Relaxed structures from a DFT study of the reaction InCH3(g) → InCH3* (adsorption of a growth species) on clean Si(001)-2×1, with its top layer of As

They can include metastable forms and reference structures, such as a clean host or a free molecule. Learned potentials proposed many of the starting structures, and made any amorphous part.

A slab (As16CH35InSi96), relaxed in r2SCAN+rVV10 with the first 64 atoms held:
149
Lattice="15.3748 0 0 0 15.3748 0 0 0 27.5" pbc="T T F"
H 1.922 0.789 6
H 5.766 0.789 6
H 9.609 0.789 6
H 13.453 0.789 6
H 1.922 3.055 6
H 5.766 3.055 6
H 9.609 3.055 6
H 13.453 3.055 6
H 1.922 4.633 6
H 5.766 4.633 6
H 9.609 4.633 6
H 13.453 4.633 6
H 1.922 6.899 6
H 5.766 6.899 6
H 9.609 6.899 6
H 13.453 6.899 6
H 1.922 8.476 6
H 5.766 8.476 6
H 9.609 8.476 6
H 13.453 8.476 6
H 1.922 10.742 6
H 5.766 10.742 6
H 9.609 10.742 6
H 13.453 10.742 6
H 1.922 12.32 6
H 5.766 12.32 6
H 9.609 12.32 6
H 13.453 12.32 6
H 1.922 14.586 6
H 5.766 14.586 6
H 9.609 14.586 6
H 13.453 14.586 6
Si 1.922 1.922 6.968
Si 5.766 1.922 6.968
Si 9.609 1.922 6.968
Si 13.453 1.922 6.968
Si 1.922 5.766 6.968
Si 5.766 5.766 6.968
Si 9.609 5.766 6.968
Si 13.453 5.766 6.968
Si 1.922 9.609 6.968
Si 5.766 9.609 6.968
Si 9.609 9.609 6.968
Si 13.453 9.609 6.968
Si 1.922 13.453 6.968
Si 5.766 13.453 6.968
Si 9.609 13.453 6.968
Si 13.453 13.453 6.968
Si 0 1.922 8.327
Si 3.844 1.922 8.327
Si 7.687 1.922 8.327
Si 11.531 1.922 8.327
Si 0 5.766 8.327
Si 3.844 5.766 8.327
Si 7.687 5.766 8.327
Si 11.531 5.766 8.327
Si 0 9.609 8.327
Si 3.844 9.609 8.327
Si 7.687 9.609 8.327
Si 11.531 9.609 8.327
Si 0 13.453 8.327
Si 3.844 13.453 8.327
Si 7.687 13.453 8.327
Si 11.531 13.453 8.327
Si 3.884 -0.001 9.681
Si 7.642 -0.001 9.681
Si 11.577 -0.001 9.68
Si 3.889 3.844 9.686
Si 7.648 3.844 9.689
Si 11.571 3.844 9.689
Si 15.329 3.844 9.686
Si 3.888 7.687 9.684
Si 7.646 7.687 9.687
Si 11.572 7.687 9.687
Si 15.33 7.687 9.685
Si 3.886 11.532 9.681
Si 7.642 11.532 9.681
Si 11.576 11.531 9.681
Si 15.333 11.532 9.681
Si 15.334 15.373 9.681
Si 1.922 -0.001 10.932
Si 1.922 3.844 10.933
Si 1.922 7.688 10.932
Si 9.609 7.694 10.943
Si 1.922 11.531 10.931
Si 9.609 11.527 10.924
Si 9.61 15.373 10.923
Si 9.609 3.847 10.951
Si 5.762 11.531 11.147
Si 13.456 11.531 11.147
Si 5.762 15.37 11.147
Si 13.457 15.369 11.146
Si 5.769 3.844 11.156
Si 13.45 3.845 11.156
Si 5.766 7.691 11.153
Si 13.452 7.691 11.153
Si 1.921 1.921 12.228
Si 9.609 1.911 12.233
Si 1.922 5.766 12.228
Si 1.922 9.61 12.229
Si 9.611 9.618 12.238
Si 9.609 13.45 12.219
Si 1.922 13.452 12.229
Si 9.609 5.775 12.25
Si 5.76 1.913 12.561
Si 13.459 1.913 12.56
Si 5.767 5.769 12.572
Si 13.451 5.77 12.573
Si 5.77 9.616 12.565
Si 13.449 9.616 12.566
Si 5.765 13.45 12.566
Si 13.454 13.45 12.566
Si 0.172 1.919 13.743
Si 3.671 1.918 13.743
Si 7.846 1.876 13.739
Si 11.372 1.875 13.738
Si 0.172 5.767 13.744
Si 3.672 5.767 13.744
Si 0.169 9.611 13.739
Si 3.676 9.61 13.74
Si 7.861 13.442 13.738
Si 11.358 13.442 13.738
Si 0.171 13.451 13.743
Si 3.673 13.451 13.743
Si 7.855 5.787 13.77
Si 11.363 5.786 13.771
Si 7.854 9.612 13.75
Si 11.366 9.611 13.751
As 10.878 3.838 15.15
As 0.643 3.843 15.169
As 3.2 3.843 15.169
As 8.341 3.84 15.15
As 0.643 7.69 15.169
As 3.2 7.689 15.169
As 8.342 7.679 15.225
As 10.872 7.677 15.228
As 0.644 11.53 15.169
As 3.201 11.53 15.17
As 8.331 11.532 15.17
As 10.888 11.533 15.171
As 0.643 15.373 15.171
As 3.2 15.373 15.171
As 8.331 15.352 15.176
As 10.888 15.352 15.175
In 9.611 5.452 17.318
H 9.8 3.462 19.24
C 9.616 4.533 19.323
H 8.648 4.699 19.797
H 10.397 4.99 19.93

A slab (As16CH35InSi96), relaxed in r2SCAN+rVV10 with the first 64 atoms held:
149
Lattice="15.3748 0 0 0 15.3748 0 0 0 27.5" pbc="T T F"
H 1.922 0.789 6
H 5.766 0.789 6
H 9.609 0.789 6
H 13.453 0.789 6
H 1.922 3.055 6
H 5.766 3.055 6
H 9.609 3.055 6
H 13.453 3.055 6
H 1.922 4.633 6
H 5.766 4.633 6
H 9.609 4.633 6
H 13.453 4.633 6
H 1.922 6.899 6
H 5.766 6.899 6
H 9.609 6.899 6
H 13.453 6.899 6
H 1.922 8.476 6
H 5.766 8.476 6
H 9.609 8.476 6
H 13.453 8.476 6
H 1.922 10.742 6
H 5.766 10.742 6
H 9.609 10.742 6
H 13.453 10.742 6
H 1.922 12.32 6
H 5.766 12.32 6
H 9.609 12.32 6
H 13.453 12.32 6
H 1.922 14.586 6
H 5.766 14.586 6
H 9.609 14.586 6
H 13.453 14.586 6
Si 1.922 1.922 6.968
Si 5.766 1.922 6.968
Si 9.609 1.922 6.968
Si 13.453 1.922 6.968
Si 1.922 5.766 6.968
Si 5.766 5.766 6.968
Si 9.609 5.766 6.968
Si 13.453 5.766 6.968
Si 1.922 9.609 6.968
Si 5.766 9.609 6.968
Si 9.609 9.609 6.968
Si 13.453 9.609 6.968
Si 1.922 13.453 6.968
Si 5.766 13.453 6.968
Si 9.609 13.453 6.968
Si 13.453 13.453 6.968
Si 0 1.922 8.327
Si 3.844 1.922 8.327
Si 7.687 1.922 8.327
Si 11.531 1.922 8.327
Si 0 5.766 8.327
Si 3.844 5.766 8.327
Si 7.687 5.766 8.327
Si 11.531 5.766 8.327
Si 0 9.609 8.327
Si 3.844 9.609 8.327
Si 7.687 9.609 8.327
Si 11.531 9.609 8.327
Si 0 13.453 8.327
Si 3.844 13.453 8.327
Si 7.687 13.453 8.327
Si 11.531 13.453 8.327
Si 3.885 0.002 9.681
Si 7.641 0.001 9.68
Si 11.577 0.001 9.681
Si 15.334 0.001 9.681
Si 3.886 3.843 9.682
Si 7.642 3.843 9.681
Si 11.576 3.843 9.681
Si 15.333 3.842 9.682
Si 3.888 7.687 9.684
Si 7.646 7.688 9.686
Si 11.573 7.688 9.686
Si 15.33 7.687 9.684
Si 3.889 11.531 9.686
Si 7.648 11.53 9.689
Si 11.571 11.53 9.689
Si 15.33 11.531 9.686
Si 1.922 0.001 10.932
Si 9.609 0.003 10.923
Si 1.922 3.844 10.931
Si 9.61 3.848 10.924
Si 1.922 7.687 10.932
Si 9.609 7.681 10.941
Si 1.922 11.531 10.933
Si 9.609 11.527 10.951
Si 5.762 0.006 11.147
Si 13.457 0.005 11.147
Si 5.763 3.845 11.148
Si 13.456 3.844 11.148
Si 5.766 7.683 11.153
Si 13.452 7.684 11.153
Si 5.769 11.53 11.156
Si 13.45 11.53 11.156
Si 1.922 1.923 12.229
Si 9.609 1.925 12.22
Si 1.921 5.765 12.229
Si 9.608 5.757 12.237
Si 1.922 9.608 12.228
Si 9.609 9.599 12.25
Si 1.922 13.454 12.228
Si 9.61 13.464 12.231
Si 5.765 1.925 12.567
Si 13.453 1.925 12.567
Si 5.771 5.76 12.567
Si 13.447 5.76 12.566
Si 5.768 9.604 12.573
Si 13.451 9.605 12.573
Si 5.76 13.461 12.561
Si 13.459 13.461 12.561
Si 0.171 1.924 13.743
Si 3.673 1.923 13.743
Si 7.861 1.934 13.739
Si 11.357 1.934 13.739
Si 0.168 5.765 13.74
Si 3.675 5.764 13.739
Si 0.172 9.608 13.744
Si 3.672 9.607 13.744
Si 0.173 13.456 13.743
Si 3.672 13.456 13.744
Si 7.848 13.5 13.737
Si 11.371 13.499 13.738
Si 7.855 5.77 13.752
Si 11.363 5.768 13.75
Si 7.856 9.585 13.77
Si 11.363 9.584 13.77
As 8.338 11.537 15.142
As 10.878 11.534 15.145
As 0.643 0.002 15.171
As 3.201 0.002 15.171
As 8.331 0.022 15.176
As 10.888 0.023 15.176
As 0.643 3.845 15.17
As 3.2 3.845 15.17
As 8.331 3.845 15.171
As 10.887 3.845 15.17
As 0.643 7.686 15.17
As 3.2 7.685 15.169
As 8.345 7.697 15.232
As 10.88 7.693 15.229
As 0.644 11.532 15.169
As 3.201 11.531 15.17
In 9.602 10.02 17.369
C 9.588 11.183 19.246
H 8.701 11.817 19.279
H 10.481 11.807 19.297
H 9.576 10.501 20.097
